Relaxed structures: P21/m HfSe3(10-1) on Fm-3m Cs2SnCl6(110)

2 cells of HfSe3(10-1) on 1 of Cs2SnCl6(110), with [010] along [1-10]; the film is strained by +0.0% and −2.3% in the plane and +0.4% along its normal. The learned potential PET-MAD placed the film on the substrate, for up to three pairs of terminations. DFT then relaxed up to 6 Å on each side of the interface, with the rest of the substrate held and the rest of the film rigid, and the same atoms of each slab alone.

The interface (30 Cl, 10 Cs, 20 Hf, 60 Se and 5 Sn atoms), relaxed in r2SCAN+rVV10:
125
Lattice="7.2744 0 0 0 10.2876 0 0 0 56" pbc="T T F"
Cl 5.512 0.003 6.668
Cl 1.758 10.284 6.669
Sn 7.272 10.285 8.33
Cl 0.001 2.454 8.395
Cs 3.639 2.467 8.432
Cs 3.639 7.818 8.422
Cl 7.268 7.829 8.389
Cl 1.714 10.283 10.12
Cl 5.558 10.285 10.119
Cl 1.918 5.147 10.277
Cl 5.355 5.141 10.275
Cs 0.002 2.559 12.02
Cl 3.631 2.695 12.03
Sn 3.638 5.145 12.035
Cl 3.639 7.597 12.031
Cs 0.002 7.729 12.019
Cl 1.904 5.144 13.766
Cl 5.371 5.144 13.766
Cl 1.734 0 13.936
Cl 5.541 0 13.936
Sn 0 0 15.67
Cl 0 2.452 15.67
Cs 3.637 2.572 15.67
Cs 3.637 7.716 15.67
Cl 0 7.836 15.67
Cl 1.734 0 17.403
Cl 5.541 0 17.403
Cl 1.904 5.144 17.573
Cl 5.371 5.144 17.573
Cs 0.004 2.568 19.277
Cl 3.639 2.702 19.314
Sn 3.638 5.149 19.306
Cl 3.64 7.595 19.314
Cs 0.003 7.712 19.301
Cl 1.909 5.157 21.055
Cl 5.374 5.157 21.052
Cl 1.758 10.255 21.132
Cl 5.539 10.256 21.138
Cl 0.015 2.462 22.793
Sn 0.016 0.025 22.858
Cs 3.651 2.593 22.941
Cs 3.651 7.695 22.982
Cl 0.014 7.859 22.952
Cl 1.851 0.041 24.509
Cl 5.461 0.043 24.515
Se 0.026 2.229 26.617
Se 3.663 2.22 26.61
Se 1.842 5.124 26.925
Se 5.486 5.124 26.925
Se 0.026 8.811 26.934
Se 3.662 8.846 26.868
Hf 1.825 0.499 27.492
Hf 5.501 0.498 27.491
Hf 0.026 4.135 28.688
Hf 3.663 4.143 28.687
Se 1.845 6.122 29.064
Se 5.481 6.122 29.064
Se 3.663 9.56 29.109
Se 0.026 9.591 29.153
Se 1.849 2.356 29.554
Se 5.478 2.355 29.553
Se 0.025 4.389 31.59
Se 3.662 4.389 31.59
Se 0.028 0.636 31.9
Se 3.665 0.636 31.9
Se 1.848 7.442 31.932
Se 5.486 7.442 31.932
Hf 1.847 2.56 32.389
Hf 5.484 2.56 32.389
Hf 0.023 6.36 33.662
Hf 3.66 6.36 33.662
Se 0.025 1.479 34.114
Se 3.662 1.479 34.114
Se 1.836 8.279 34.15
Se 5.474 8.279 34.15
Se 1.842 4.53 34.458
Se 5.48 4.53 34.458
Se 0.025 6.556 36.53
Se 3.662 6.556 36.53
Se 0.028 2.803 36.839
Se 3.665 2.803 36.839
Se 1.848 9.609 36.872
Se 5.486 9.609 36.872
Hf 1.847 4.727 37.329
Hf 5.484 4.727 37.329
Hf 0.023 8.527 38.602
Hf 3.66 8.527 38.602
Se 1.836 0.159 39.09
Se 5.474 0.159 39.09
Se 0.025 3.646 39.053
Se 3.662 3.646 39.053
Se 1.842 6.697 39.398
Se 5.48 6.697 39.398
Se 0.025 8.722 41.47
Se 3.662 8.722 41.47
Se 1.848 1.488 41.812
Se 5.486 1.488 41.812
Se 0.028 4.97 41.779
Se 3.665 4.97 41.779
Hf 1.847 6.893 42.269
Hf 5.484 6.893 42.269
Hf 0.023 0.406 43.542
Hf 3.66 0.406 43.542
Se 1.836 2.325 44.03
Se 5.474 2.325 44.03
Se 0.025 5.812 43.993
Se 3.662 5.812 43.993
Se 1.842 8.863 44.338
Se 5.48 8.863 44.338
Se 0.023 0.587 46.358
Se 3.66 0.587 46.358
Se 1.842 3.717 46.846
Se 5.479 3.717 46.846
Se 0.024 7.13 46.834
Se 3.661 7.13 46.834
Hf 1.841 9.089 47.257
Hf 5.479 9.089 47.257
Hf 0.02 2.386 48.378
Hf 3.657 2.386 48.378
Se 0.024 8.084 48.995
Se 3.661 8.084 48.995
Se 1.84 4.293 49.144
Se 5.477 4.293 49.144
Se 1.842 0.744 49.362
Se 5.48 0.744 49.362

The strained slab of P21/m HfSe3(10-1) alone (20 Hf and 60 Se atoms), relaxed in r2SCAN+rVV10:
80
Lattice="7.2744 0 0 0 10.2876 0 0 0 35.84" pbc="T T F"
Se 0.03 2.216 6.514
Se 3.667 2.217 6.515
Se 0.029 8.956 6.711
Se 3.666 8.958 6.707
Se 1.85 5.132 6.889
Se 5.487 5.132 6.889
Hf 1.848 0.572 7.503
Hf 5.486 0.572 7.503
Hf 0.031 4.146 8.633
Hf 3.668 4.147 8.633
Se 1.848 6.116 9.033
Se 5.486 6.116 9.034
Se 0.03 9.514 9.013
Se 3.668 9.511 9.01
Se 1.849 2.366 9.528
Se 5.486 2.366 9.528
Se 0.03 4.383 11.546
Se 3.667 4.383 11.546
Se 0.033 0.63 11.855
Se 3.67 0.63 11.855
Se 1.853 7.436 11.888
Se 5.491 7.436 11.888
Hf 1.852 2.554 12.345
Hf 5.489 2.554 12.345
Hf 0.028 6.354 13.618
Hf 3.665 6.354 13.618
Se 0.03 1.473 14.069
Se 3.667 1.473 14.069
Se 1.842 8.273 14.106
Se 5.479 8.273 14.106
Se 1.848 4.524 14.414
Se 5.485 4.524 14.414
Se 0.03 6.549 16.485
Se 3.667 6.549 16.485
Se 0.033 2.797 16.795
Se 3.67 2.797 16.795
Se 1.853 9.603 16.828
Se 5.491 9.603 16.828
Hf 1.852 4.72 17.285
Hf 5.489 4.72 17.285
Hf 0.028 8.52 18.558
Hf 3.665 8.52 18.558
Se 1.842 0.152 19.046
Se 5.479 0.152 19.046
Se 0.03 3.639 19.009
Se 3.667 3.639 19.009
Se 1.848 6.69 19.354
Se 5.485 6.69 19.354
Se 0.03 8.716 21.425
Se 3.667 8.716 21.425
Se 0.033 4.963 21.735
Se 3.67 4.963 21.735
Se 1.853 1.482 21.768
Se 5.491 1.482 21.768
Hf 1.852 6.887 22.224
Hf 5.489 6.887 22.224
Hf 0.028 0.399 23.497
Hf 3.665 0.399 23.497
Se 0.03 5.806 23.949
Se 3.667 5.806 23.949
Se 1.842 2.319 23.986
Se 5.479 2.319 23.986
Se 1.848 8.857 24.294
Se 5.485 8.857 24.294
Se 0.028 0.58 26.314
Se 3.665 0.58 26.314
Se 1.847 3.711 26.802
Se 5.484 3.711 26.802
Se 0.029 7.124 26.79
Se 3.666 7.124 26.79
Hf 1.847 9.082 27.212
Hf 5.484 9.082 27.212
Hf 0.025 2.38 28.334
Hf 3.662 2.38 28.334
Se 0.029 8.077 28.95
Se 3.666 8.077 28.95
Se 1.845 4.286 29.099
Se 5.482 4.286 29.099
Se 1.848 0.738 29.317
Se 5.485 0.738 29.317
